Relaxed crystal structures

AuIn24As7Se48 (P1), relaxed in r2SCAN+rVV10:
{"group": "P1", "cell": {"a": 13.402, "b": 12.789, "c": 14.799, "alpha": 109.12, "beta": 85.47, "gamma": 114.2}, "sites": [["In", "1a", 0.1185, 0.1484, 0.9763], ["In", "1a", 0.8815, 0.5944, 0.7684], ["In", "1a", 0.2791, 0.5145, 0.8342], ["In", "1a", 0.7274, 0.2343, 0.9081], ["In", "1a", 0.6469, 0.5448, 0.9116], ["In", "1a", 0.3507, 0.195, 0.8329], ["In", "1a", 0.1138, 0.3956, 0.2266], ["In", "1a", 0.883, 0.8438, 0.0214], ["In", "1a", 0.2792, 0.7639, 0.0844], ["In", "1a", 0.7202, 0.4717, 0.1546], ["In", "1a", 0.6487, 0.7949, 0.1626], ["In", "1a", 0.3515, 0.446, 0.0837], ["In", "1a", 0.1119, 0.6455, 0.4748], ["In", "1a", 0.8875, 0.0947, 0.2763], ["In", "1a", 0.2799, 0.0137, 0.3348], ["In", "1a", 0.7193, 0.7212, 0.406], ["In", "1a", 0.6481, 0.0453, 0.4136], ["In", "1a", 0.3484, 0.6949, 0.333], ["In", "1a", 0.1147, 0.8963, 0.725], ["In", "1a", 0.8826, 0.3469, 0.5187], ["In", "1a", 0.2787, 0.2637, 0.5849], ["In", "1a", 0.7185, 0.9735, 0.6564], ["In", "1a", 0.6469, 0.2957, 0.6612], ["In", "1a", 0.3493, 0.9444, 0.5833], ["Au", "1a", 0.7675, 0.2018, 0.13], ["As", "1a", 0.2308, 0.5176, 0.606], ["As", "1a", 0.7578, 0.4583, 0.3776], ["As", "1a", 0.2314, 0.77, 0.8588], ["As", "1a", 0.7637, 0.7187, 0.6356], ["As", "1a", 0.2356, 0.0222, 0.1088], ["As", "1a", 0.7673, 0.9703, 0.8871], ["As", "1a", 0.2338, 0.269, 0.3563], ["Se", "1a", 0.3364, 0.2168, 0.0221], ["Se", "1a", 0.6628, 0.5248, 0.723], ["Se", "1a", 0.4062, 0.4447, 0.8966], ["Se", "1a", 0.592, 0.2944, 0.8473], ["Se", "1a", 0.0928, 0.6693, 0.7188], ["Se", "1a", 0.9034, 0.0751, 0.0262], ["Se", "1a", 0.8585, 0.3896, 0.0552], ["Se", "1a", 0.1434, 0.3509, 0.6876], ["Se", "1a", 0.3787, 0.7124, 0.7931], ["Se", "1a", 0.6362, 0.0511, 0.9749], ["Se", "1a", 0.8624, 0.6128, 0.9512], ["Se", "1a", 0.1358, 0.1276, 0.7934], ["Se", "1a", 0.3325, 0.4654, 0.2722], ["Se", "1a", 0.6663, 0.7762, 0.9738], ["Se", "1a", 0.4067, 0.6952, 0.1472], ["Se", "1a", 0.5924, 0.5459, 0.0974], ["Se", "1a", 0.0923, 0.9205, 0.9688], ["Se", "1a", 0.9062, 0.3153, 0.2773], ["Se", "1a", 0.8534, 0.633, 0.3039], ["Se", "1a", 0.1434, 0.6013, 0.9376], ["Se", "1a", 0.38, 0.9601, 0.0406], ["Se", "1a", 0.6209, 0.2861, 0.2103], ["Se", "1a", 0.864, 0.8629, 0.2036], ["Se", "1a", 0.1362, 0.3773, 0.0438], ["Se", "1a", 0.3306, 0.7143, 0.5216], ["Se", "1a", 0.6691, 0.0257, 0.2232], ["Se", "1a", 0.4067, 0.9444, 0.3971], ["Se", "1a", 0.5925, 0.7959, 0.3482], ["Se", "1a", 0.0953, 0.1646, 0.216], ["Se", "1a", 0.9049, 0.5715, 0.5269], ["Se", "1a", 0.8529, 0.8848, 0.5545], ["Se", "1a", 0.1449, 0.853, 0.1872], ["Se", "1a", 0.3805, 0.2092, 0.2893], ["Se", "1a", 0.6159, 0.5243, 0.4478], ["Se", "1a", 0.8625, 0.1145, 0.4578], ["Se", "1a", 0.1345, 0.6278, 0.2925], ["Se", "1a", 0.3336, 0.9657, 0.7723], ["Se", "1a", 0.6624, 0.2731, 0.4715], ["Se", "1a", 0.4064, 0.1947, 0.6467], ["Se", "1a", 0.5907, 0.0455, 0.5986], ["Se", "1a", 0.094, 0.4155, 0.466], ["Se", "1a", 0.9023, 0.824, 0.7768], ["Se", "1a", 0.8539, 0.1351, 0.8042], ["Se", "1a", 0.1449, 0.1016, 0.437], ["Se", "1a", 0.3777, 0.4594, 0.54], ["Se", "1a", 0.6169, 0.7784, 0.7012], ["Se", "1a", 0.8614, 0.3634, 0.7016], ["Se", "1a", 0.1354, 0.8791, 0.5431]]}

AuIn24As7Se48 (P1), no spin, relaxed in r2SCAN+rVV10:
{"group": "P1", "cell": {"a": 13.069, "b": 12.938, "c": 15.041, "alpha": 110.12, "beta": 86.4, "gamma": 113.47}, "sites": [["In", "1a", 0.1185, 0.1484, 0.9763], ["In", "1a", 0.8573, 0.6027, 0.772], ["In", "1a", 0.2572, 0.5093, 0.8363], ["In", "1a", 0.7339, 0.257, 0.9089], ["In", "1a", 0.6193, 0.5541, 0.914], ["In", "1a", 0.3489, 0.1899, 0.8346], ["In", "1a", 0.0998, 0.3844, 0.224], ["In", "1a", 0.8511, 0.8512, 0.0255], ["In", "1a", 0.256, 0.7568, 0.0865], ["In", "1a", 0.721, 0.4691, 0.1444], ["In", "1a", 0.6154, 0.7957, 0.1668], ["In", "1a", 0.3493, 0.4384, 0.0879], ["In", "1a", 0.0949, 0.6388, 0.4736], ["In", "1a", 0.8559, 0.0935, 0.2791], ["In", "1a", 0.2589, 0.0069, 0.3377], ["In", "1a", 0.6964, 0.7102, 0.4032], ["In", "1a", 0.6184, 0.0457, 0.4164], ["In", "1a", 0.3377, 0.6816, 0.3377], ["In", "1a", 0.1013, 0.8946, 0.7246], ["In", "1a", 0.8608, 0.346, 0.5249], ["In", "1a", 0.2589, 0.2613, 0.5877], ["In", "1a", 0.7023, 0.9738, 0.6501], ["In", "1a", 0.6203, 0.306, 0.6617], ["In", "1a", 0.3376, 0.9355, 0.5858], ["Au", "1a", 0.7545, 0.1893, 0.1125], ["As", "1a", 0.2111, 0.5123, 0.6087], ["As", "1a", 0.743, 0.4585, 0.3761], ["As", "1a", 0.211, 0.7652, 0.8626], ["As", "1a", 0.7421, 0.7221, 0.6349], ["As", "1a", 0.2221, 0.0211, 0.1147], ["As", "1a", 0.7436, 0.9717, 0.8793], ["As", "1a", 0.2203, 0.2627, 0.3571], ["Se", "1a", 0.3378, 0.2123, 0.0224], ["Se", "1a", 0.6352, 0.5328, 0.7259], ["Se", "1a", 0.3841, 0.437, 0.8991], ["Se", "1a", 0.5838, 0.3055, 0.8474], ["Se", "1a", 0.0705, 0.6703, 0.7203], ["Se", "1a", 0.8782, 0.0805, 0.0249], ["Se", "1a", 0.8741, 0.4273, 0.0414], ["Se", "1a", 0.1195, 0.3485, 0.6867], ["Se", "1a", 0.3595, 0.7047, 0.799], ["Se", "1a", 0.6192, 0.0705, 0.9669], ["Se", "1a", 0.8431, 0.6303, 0.9515], ["Se", "1a", 0.1269, 0.1244, 0.7959], ["Se", "1a", 0.3234, 0.455, 0.2728], ["Se", "1a", 0.6299, 0.7806, 0.9795], ["Se", "1a", 0.379, 0.6814, 0.1505], ["Se", "1a", 0.584, 0.5507, 0.1004], ["Se", "1a", 0.0673, 0.9272, 0.9744], ["Se", "1a", 0.8819, 0.304, 0.2625], ["Se", "1a", 0.8393, 0.6275, 0.3073], ["Se", "1a", 0.1182, 0.6001, 0.9348], ["Se", "1a", 0.3632, 0.9485, 0.0454], ["Se", "1a", 0.615, 0.2758, 0.1836], ["Se", "1a", 0.8397, 0.8682, 0.2042], ["Se", "1a", 0.1257, 0.3672, 0.045], ["Se", "1a", 0.3163, 0.7056, 0.5244], ["Se", "1a", 0.6291, 0.019, 0.2334], ["Se", "1a", 0.3797, 0.9299, 0.4003], ["Se", "1a", 0.5731, 0.794, 0.3528], ["Se", "1a", 0.0766, 0.1602, 0.221], ["Se", "1a", 0.8837, 0.5676, 0.5246], ["Se", "1a", 0.8351, 0.8774, 0.5521], ["Se", "1a", 0.1217, 0.8539, 0.1852], ["Se", "1a", 0.3681, 0.196, 0.2923], ["Se", "1a", 0.5911, 0.5151, 0.4376], ["Se", "1a", 0.841, 0.1162, 0.4588], ["Se", "1a", 0.1178, 0.6141, 0.2934], ["Se", "1a", 0.3261, 0.9607, 0.7723], ["Se", "1a", 0.6379, 0.2751, 0.4746], ["Se", "1a", 0.385, 0.1867, 0.6475], ["Se", "1a", 0.5752, 0.0533, 0.6005], ["Se", "1a", 0.0729, 0.4095, 0.4657], ["Se", "1a", 0.8823, 0.8304, 0.7754], ["Se", "1a", 0.8411, 0.1282, 0.8018], ["Se", "1a", 0.1248, 0.1018, 0.4361], ["Se", "1a", 0.3642, 0.4569, 0.5516], ["Se", "1a", 0.5923, 0.7852, 0.6944], ["Se", "1a", 0.8407, 0.3727, 0.7056], ["Se", "1a", 0.1181, 0.8713, 0.5447]]}
